Relaxed structures: Pnma SrH2(001) on P63mc GaN(0001)A

3 cells of SrH2(001) on 8 of GaN(0001)A, with [100] along [11-20]; the film is strained by +0.7% and −4.1% in the plane and +1.4% along its normal. The learned potential PET-MAD placed the film on the substrate, for up to three pairs of terminations. DFT then relaxed up to 6 Å on each side of the interface, with the rest of the substrate held and the rest of the film rigid, and the same atoms of each slab alone.

The interface (72 Ga, 60 H, 72 N and 30 Sr atoms), relaxed in r2SCAN+rVV10:
234
Lattice="6.3647 0 0 0 11.0241 0 0 0 56" pbc="T T F"
N 1.593 0.886 7.411
N 3.21 3.69 7.411
N 6.339 3.689 7.413
N 4.775 6.398 7.411
N 0.028 9.202 7.411
N 3.156 9.201 7.413
Ga 0.217 1.96 8.018
Ga 2.969 1.961 8.017
Ga 1.592 4.343 8.018
Ga 4.775 4.594 7.956
Ga 3.4 7.472 8.018
Ga 6.151 7.473 8.017
Ga 4.775 9.855 8.018
Ga 1.593 10.106 7.956
N 3.195 1.831 9.951
N 6.354 1.831 9.951
N 1.592 4.606 9.95
N 4.775 4.594 9.975
N 0.013 7.343 9.951
N 3.171 7.343 9.951
N 1.593 10.106 9.975
N 4.775 10.118 9.95
Ga 1.593 0.893 10.586
Ga 4.774 0.918 10.584
Ga 3.207 3.688 10.586
Ga 6.343 3.688 10.585
Ga 1.592 6.43 10.584
Ga 4.775 6.405 10.586
Ga 0.024 9.2 10.586
Ga 3.161 9.2 10.585
N 1.591 0.919 12.534
N 4.774 0.919 12.534
N 0 3.675 12.534
N 3.182 3.675 12.534
N 1.591 6.431 12.534
N 4.774 6.431 12.534
N 0 9.187 12.534
N 3.182 9.187 12.534
Ga 0 1.837 13.173
Ga 3.182 1.837 13.173
Ga 1.591 4.593 13.173
Ga 4.774 4.593 13.173
Ga 0 7.349 13.173
Ga 3.182 7.349 13.173
Ga 1.591 10.105 13.173
Ga 4.774 10.105 13.173
N 0 1.837 15.126
N 3.182 1.837 15.126
N 1.591 4.593 15.126
N 4.774 4.593 15.126
N 0 7.349 15.126
N 3.182 7.349 15.126
N 1.591 10.105 15.126
N 4.774 10.105 15.126
Ga 1.591 0.919 15.765
Ga 4.774 0.919 15.765
Ga 0 3.675 15.765
Ga 3.182 3.675 15.765
Ga 1.591 6.431 15.765
Ga 4.774 6.431 15.765
Ga 0 9.187 15.765
Ga 3.182 9.187 15.765
N 1.591 0.919 17.717
N 4.774 0.919 17.717
N 0 3.675 17.717
N 3.182 3.675 17.717
N 1.591 6.431 17.717
N 4.774 6.431 17.717
N 0 9.187 17.717
N 3.182 9.187 17.717
Ga 0 1.837 18.356
Ga 3.182 1.837 18.356
Ga 1.591 4.593 18.356
Ga 4.774 4.593 18.356
Ga 0 7.349 18.356
Ga 3.182 7.349 18.356
Ga 1.591 10.105 18.356
Ga 4.774 10.105 18.356
N 0 1.837 20.308
N 3.182 1.837 20.308
N 1.591 4.593 20.308
N 4.774 4.593 20.308
N 0 7.349 20.308
N 3.182 7.349 20.308
N 1.591 10.105 20.308
N 4.774 10.105 20.308
Ga 1.591 0.919 20.948
Ga 4.774 0.919 20.948
Ga 0 3.675 20.948
Ga 3.182 3.675 20.948
Ga 1.591 6.431 20.948
Ga 4.774 6.431 20.948
Ga 0 9.187 20.948
Ga 3.182 9.187 20.948
N 1.591 0.919 22.9
N 4.774 0.919 22.9
N 0 3.675 22.9
N 3.182 3.675 22.9
N 1.591 6.431 22.9
N 4.774 6.431 22.9
N 0 9.187 22.9
N 3.182 9.187 22.9
Ga 0 1.837 23.539
Ga 3.182 1.837 23.539
Ga 1.591 4.593 23.539
Ga 4.774 4.593 23.539
Ga 0 7.349 23.539
Ga 3.182 7.349 23.539
Ga 1.591 10.105 23.539
Ga 4.774 10.105 23.539
N 0.006 1.819 25.496
N 3.17 1.827 25.497
N 1.585 4.625 25.467
N 4.774 4.594 25.467
N 3.187 7.346 25.499
N 6.334 7.353 25.493
N 4.76 10.08 25.491
N 1.588 10.119 25.57
Ga 3.179 3.682 26.037
Ga 6.363 3.672 26.039
Ga 4.769 0.892 26.104
Ga 1.57 6.486 26.122
Ga 1.589 0.957 26.2
Ga 4.767 6.41 26.195
Ga 3.191 9.154 26.161
Ga 6.335 9.164 26.157
N 4.763 0.865 28.011
N 0.051 3.681 27.962
N 3.13 3.701 27.96
N 4.754 6.319 28.133
N 1.54 6.493 28.07
N 6.334 9.179 28.136
N 3.17 9.124 28.169
Ga 1.583 4.66 28.349
N 1.592 1.005 28.366
Ga 1.571 10.11 28.47
Ga 4.78 4.425 28.689
Ga 4.753 10.107 28.729
Ga 3.347 1.976 28.786
Ga 6.189 1.957 28.827
Ga 3.172 7.198 28.889
Ga 6.299 7.277 29.051
N 4.778 2.819 30.002
H 4.65 10.295 30.346
N 3.114 6.738 30.716
H 2.099 6.738 30.886
H 2.702 2.938 31.921
Sr 4.296 4.736 31.918
Sr 4.381 1.271 31.999
Sr 4.586 8.357 31.959
H 0.508 0.999 32.136
H 0.436 4.837 32.194
H 0.616 8.558 32.306
H 4.903 10.322 33.28
H 5.065 2.968 33.408
H 5.041 6.573 33.367
Sr 1.076 2.967 33.591
Sr 1.063 6.624 33.659
Sr 0.968 10.327 33.792
H 2.88 1.041 34.124
H 2.903 4.862 34.125
H 2.927 8.479 34.062
H 6.025 1.063 35.211
H 6.061 4.826 35.249
H 6.037 8.493 35.176
Sr 4.213 2.964 35.631
Sr 4.211 6.622 35.63
Sr 4.173 10.303 35.627
H 1.762 2.949 35.946
H 1.767 6.648 35.965
H 1.77 10.297 36.013
H 3.568 1.118 37.026
H 3.568 4.793 37.026
H 3.568 8.467 37.026
Sr 1.137 1.119 37.372
Sr 1.137 4.793 37.372
Sr 1.137 8.468 37.372
H 5.652 2.957 37.787
H 5.652 6.632 37.787
H 5.652 10.306 37.787
H 2.467 2.958 38.899
H 2.467 6.633 38.899
H 2.467 10.308 38.899
Sr 4.319 1.121 39.316
Sr 4.319 4.795 39.316
Sr 4.319 8.47 39.316
H 0.388 1.116 39.663
H 0.388 4.79 39.663
H 0.388 8.465 39.663
H 4.935 2.955 40.717
H 4.935 6.63 40.717
H 4.935 10.305 40.717
Sr 1.002 2.952 41.065
Sr 1.002 6.627 41.065
Sr 1.002 10.302 41.065
H 2.854 1.115 41.483
H 2.854 4.789 41.483
H 2.854 8.464 41.483
H 6.035 1.114 42.593
H 6.035 4.789 42.593
H 6.035 8.463 42.593
Sr 4.186 2.952 43.01
Sr 4.186 6.627 43.01
Sr 4.186 10.302 43.01
H 1.752 2.954 43.357
H 1.752 6.629 43.357
H 1.752 10.304 43.357
H 3.566 1.116 44.394
H 3.566 4.79 44.394
H 3.566 8.465 44.394
Sr 1.127 1.116 44.717
Sr 1.127 4.791 44.717
Sr 1.127 8.465 44.717
H 5.642 2.952 45.133
H 5.642 6.626 45.133
H 5.642 10.301 45.133
H 2.436 2.95 46.2
H 2.436 6.625 46.2
H 2.436 10.299 46.2
Sr 4.283 1.112 46.76
Sr 4.283 4.786 46.76
Sr 4.283 8.461 46.76
H 0.33 1.111 46.95
H 0.33 4.785 46.95
H 0.33 8.46 46.95
H 5.043 2.95 48.147
H 5.043 6.625 48.147
H 5.043 10.299 48.147
Sr 1.061 2.949 48.253
Sr 1.061 6.623 48.253
Sr 1.061 10.298 48.253
H 2.483 1.116 48.594
H 2.483 4.791 48.594
H 2.483 8.466 48.594

The strained slab of Pnma SrH2(001) alone (60 H and 30 Sr atoms), relaxed in r2SCAN+rVV10:
90
Lattice="6.3647 0 0 0 11.0241 0 0 0 30.24" pbc="T T F"
H 2.705 2.946 6.68
H 2.705 6.621 6.679
H 2.705 10.295 6.679
H 0.168 1.109 7.117
Sr 4.137 1.109 7.078
H 0.168 4.783 7.116
Sr 4.137 4.784 7.078
H 0.168 8.458 7.116
Sr 4.137 8.458 7.078
H 4.864 2.946 8.352
H 4.864 6.621 8.352
H 4.864 10.296 8.352
Sr 0.92 2.946 8.549
Sr 0.92 6.621 8.548
Sr 0.92 10.295 8.548
H 2.756 1.109 9.113
H 2.756 4.784 9.112
H 2.756 8.459 9.112
H 5.924 1.11 10.125
H 5.924 4.785 10.125
H 5.924 8.46 10.125
Sr 4.08 2.948 10.603
Sr 4.08 6.622 10.603
Sr 4.08 10.297 10.603
H 1.633 2.948 10.896
H 1.633 6.623 10.896
H 1.633 10.297 10.896
H 3.451 1.111 11.955
H 3.451 4.785 11.955
H 3.451 8.46 11.955
Sr 1.02 1.111 12.302
Sr 1.02 4.786 12.302
Sr 1.02 8.46 12.302
H 5.535 2.949 12.716
H 5.535 6.624 12.716
H 5.535 10.299 12.716
H 2.35 2.951 13.828
H 2.35 6.625 13.828
H 2.35 10.3 13.828
Sr 4.202 1.113 14.245
Sr 4.202 4.788 14.245
Sr 4.202 8.462 14.245
H 0.271 1.108 14.593
H 0.271 4.783 14.593
H 0.271 8.458 14.593
H 4.818 2.948 15.646
H 4.818 6.622 15.646
H 4.818 10.297 15.646
Sr 0.885 2.945 15.994
Sr 0.885 6.62 15.994
Sr 0.885 10.294 15.994
H 2.737 1.107 16.412
H 2.737 4.782 16.412
H 2.737 8.456 16.412
H 5.918 1.106 17.522
H 5.918 4.781 17.522
H 5.918 8.456 17.522
Sr 4.069 2.945 17.939
Sr 4.069 6.62 17.939
Sr 4.069 10.294 17.939
H 1.635 2.947 18.286
H 1.635 6.621 18.286
H 1.635 10.296 18.286
H 3.449 1.108 19.324
H 3.449 4.783 19.324
H 3.449 8.457 19.324
Sr 1.009 1.108 19.646
Sr 1.009 4.783 19.646
Sr 1.009 8.458 19.646
H 5.524 2.944 20.063
H 5.524 6.619 20.063
H 5.524 10.293 20.063
H 2.319 2.942 21.129
H 2.319 6.617 21.129
H 2.319 10.292 21.129
Sr 4.165 1.104 21.69
Sr 4.165 4.779 21.69
Sr 4.165 8.453 21.69
H 0.212 1.103 21.879
H 0.212 4.778 21.879
H 0.212 8.453 21.879
H 4.925 2.942 23.076
H 4.925 6.617 23.076
H 4.925 10.292 23.076
Sr 0.944 2.941 23.182
Sr 0.944 6.616 23.182
Sr 0.944 10.29 23.182
H 2.366 1.109 23.524
H 2.366 4.783 23.524
H 2.366 8.458 23.524

The interface (72 Ga, 60 H, 72 N and 30 Sr atoms), relaxed in r2SCAN+rVV10:
234
Lattice="6.3647 0 0 0 11.0241 0 0 0 56" pbc="T T F"
Ga 3.207 3.675 7.187
Ga 0.025 9.187 7.187
N 3.183 3.672 9.119
N 0.001 9.184 9.119
N 1.587 0.918 9.266
N 4.774 0.918 9.265
N 6.363 3.671 9.267
N 1.592 6.43 9.265
N 4.769 6.43 9.266
N 3.181 9.183 9.267
Ga 3.182 1.805 9.711
Ga 6.363 1.836 9.659
Ga 1.565 4.607 9.709
Ga 4.8 4.608 9.712
Ga 3.181 7.348 9.659
Ga 6.364 7.317 9.711
Ga 1.617 10.12 9.712
Ga 4.747 10.119 9.709
N 0.001 1.837 11.724
N 3.183 1.847 11.72
N 1.601 4.588 11.719
N 4.766 4.588 11.72
N 3.183 7.349 11.724
N 0.001 7.359 11.72
N 1.584 10.1 11.72
N 4.783 10.1 11.719
Ga 1.589 0.92 12.292
Ga 4.778 0.92 12.291
Ga 0.001 3.671 12.292
Ga 3.183 3.675 12.316
Ga 1.596 6.433 12.291
Ga 4.771 6.433 12.292
Ga 0.001 9.187 12.316
Ga 3.184 9.183 12.292
N 1.591 0.919 14.275
N 4.774 0.919 14.275
N 0 3.675 14.275
N 3.182 3.675 14.275
N 1.591 6.431 14.275
N 4.774 6.431 14.275
N 0 9.187 14.275
N 3.182 9.187 14.275
Ga 0 1.837 14.914
Ga 3.182 1.837 14.914
Ga 1.591 4.593 14.914
Ga 4.774 4.593 14.914
Ga 0 7.349 14.914
Ga 3.182 7.349 14.914
Ga 1.591 10.105 14.914
Ga 4.774 10.105 14.914
N 0 1.837 16.867
N 3.182 1.837 16.867
N 1.591 4.593 16.867
N 4.774 4.593 16.867
N 0 7.349 16.867
N 3.182 7.349 16.867
N 1.591 10.105 16.867
N 4.774 10.105 16.867
Ga 1.591 0.919 17.506
Ga 4.774 0.919 17.506
Ga 0 3.675 17.506
Ga 3.182 3.675 17.506
Ga 1.591 6.431 17.506
Ga 4.774 6.431 17.506
Ga 0 9.187 17.506
Ga 3.182 9.187 17.506
N 1.591 0.919 19.458
N 4.774 0.919 19.458
N 0 3.675 19.458
N 3.182 3.675 19.458
N 1.591 6.431 19.458
N 4.774 6.431 19.458
N 0 9.187 19.458
N 3.182 9.187 19.458
Ga 0 1.837 20.097
Ga 3.182 1.837 20.097
Ga 1.591 4.593 20.097
Ga 4.774 4.593 20.097
Ga 0 7.349 20.097
Ga 3.182 7.349 20.097
Ga 1.591 10.105 20.097
Ga 4.774 10.105 20.097
N 0 1.837 22.049
N 3.182 1.837 22.049
N 1.591 4.593 22.049
N 4.774 4.593 22.049
N 0 7.349 22.049
N 3.182 7.349 22.049
N 1.591 10.105 22.049
N 4.774 10.105 22.049
Ga 1.591 0.919 22.689
Ga 4.774 0.919 22.689
Ga 0 3.675 22.689
Ga 3.182 3.675 22.689
Ga 1.591 6.431 22.689
Ga 4.774 6.431 22.689
Ga 0 9.187 22.689
Ga 3.182 9.187 22.689
N 1.591 0.919 24.641
N 4.774 0.919 24.641
N 0 3.675 24.641
N 3.182 3.675 24.641
N 1.591 6.431 24.641
N 4.774 6.431 24.641
N 0 9.187 24.641
N 3.182 9.187 24.641
Ga 0 1.837 25.28
Ga 3.182 1.837 25.28
Ga 1.591 4.593 25.28
Ga 4.774 4.593 25.28
Ga 0 7.349 25.28
Ga 3.182 7.349 25.28
Ga 1.591 10.105 25.28
Ga 4.774 10.105 25.28
N 3.196 1.81 27.204
N 1.577 4.583 27.21
N 4.743 4.595 27.239
N 3.201 7.367 27.214
N 1.588 10.088 27.218
N 4.772 10.103 27.215
N 0.006 1.863 27.29
N 0.018 7.348 27.279
Ga 1.625 0.889 27.788
Ga 4.755 6.431 27.811
Ga 4.754 0.881 27.891
Ga 3.132 3.636 27.877
Ga 6.358 3.767 27.948
Ga 1.671 6.383 27.877
Ga 3.196 9.201 27.906
Ga 6.346 9.235 27.896
N 1.608 0.873 29.782
N 4.803 0.912 29.842
N 3.07 3.566 29.758
N 1.705 6.402 29.802
N 3.182 9.224 29.8
Ga 0.029 1.877 29.885
N 6.203 3.717 29.934
N 4.789 6.453 29.858
Ga 0.144 7.324 29.895
N 0.009 9.173 29.868
Ga 4.523 4.578 30.253
Ga 3.183 1.812 30.361
Ga 3.158 7.428 30.368
Ga 1.607 10.057 30.381
Sr 4.766 10.095 31.503
H 3.371 1.48 32.022
H 4.166 4.649 31.98
H 3.458 7.695 32.034
H 1.743 10.13 32.095
Sr 5.451 2.739 32.584
Sr 5.476 6.475 32.627
H 1.367 2.692 32.698
H 1.385 6.504 32.781
H 5.913 0.627 33.476
H 5.927 8.588 33.505
Sr 2.133 4.587 33.807
H 6.078 4.594 33.793
Sr 1.943 0.877 33.973
Sr 1.96 8.331 34.001
H 3.688 10.117 34.375
H 3.895 2.759 34.492
H 3.91 6.444 34.51
H 0.568 2.653 35.406
H 0.565 6.549 35.43
H 0.673 10.114 35.544
Sr 5.131 0.877 35.88
Sr 5.139 8.325 35.896
Sr 5.179 4.6 35.982
H 2.67 4.6 36.199
H 2.713 0.933 36.252
H 2.721 8.271 36.264
H 4.524 2.763 37.301
H 4.524 6.438 37.301
H 4.524 10.113 37.301
Sr 2.092 2.764 37.648
Sr 2.092 6.439 37.648
Sr 2.092 10.113 37.648
H 0.242 0.927 38.062
H 0.242 4.602 38.062
H 0.242 8.277 38.062
H 3.422 0.929 39.174
H 3.422 4.604 39.174
H 3.422 8.278 39.174
Sr 5.274 2.766 39.591
Sr 5.274 6.44 39.591
Sr 5.274 10.115 39.591
H 1.343 2.761 39.939
H 1.343 6.436 39.939
H 1.343 10.11 39.939
H 5.89 0.926 40.992
H 5.89 4.601 40.992
H 5.89 8.275 40.992
Sr 1.957 0.923 41.34
Sr 1.957 4.598 41.34
Sr 1.957 8.272 41.34
H 3.809 2.76 41.758
H 3.809 6.434 41.758
H 3.809 10.109 41.758
H 0.625 2.759 42.868
H 0.625 6.434 42.868
H 0.625 10.108 42.868
Sr 5.141 0.923 43.285
Sr 5.141 4.598 43.285
Sr 5.141 8.272 43.285
H 2.707 0.925 43.632
H 2.707 4.599 43.632
H 2.707 8.274 43.632
H 4.521 2.761 44.67
H 4.521 6.435 44.67
H 4.521 10.11 44.67
Sr 2.082 2.761 44.992
Sr 2.082 6.436 44.992
Sr 2.082 10.111 44.992
H 0.232 0.922 45.409
H 0.232 4.597 45.409
H 0.232 8.272 45.409
H 3.391 0.92 46.475
H 3.391 4.595 46.475
H 3.391 8.27 46.475
Sr 5.238 2.757 47.036
Sr 5.238 6.431 47.036
Sr 5.238 10.106 47.036
H 1.285 2.756 47.225
H 1.285 6.431 47.225
H 1.285 10.105 47.225
H 5.998 0.92 48.422
H 5.998 4.595 48.422
H 5.998 8.27 48.422
Sr 2.017 0.919 48.528
Sr 2.017 4.594 48.528
Sr 2.017 8.268 48.528
H 3.438 2.762 48.87
H 3.438 6.436 48.87
H 3.438 10.111 48.87
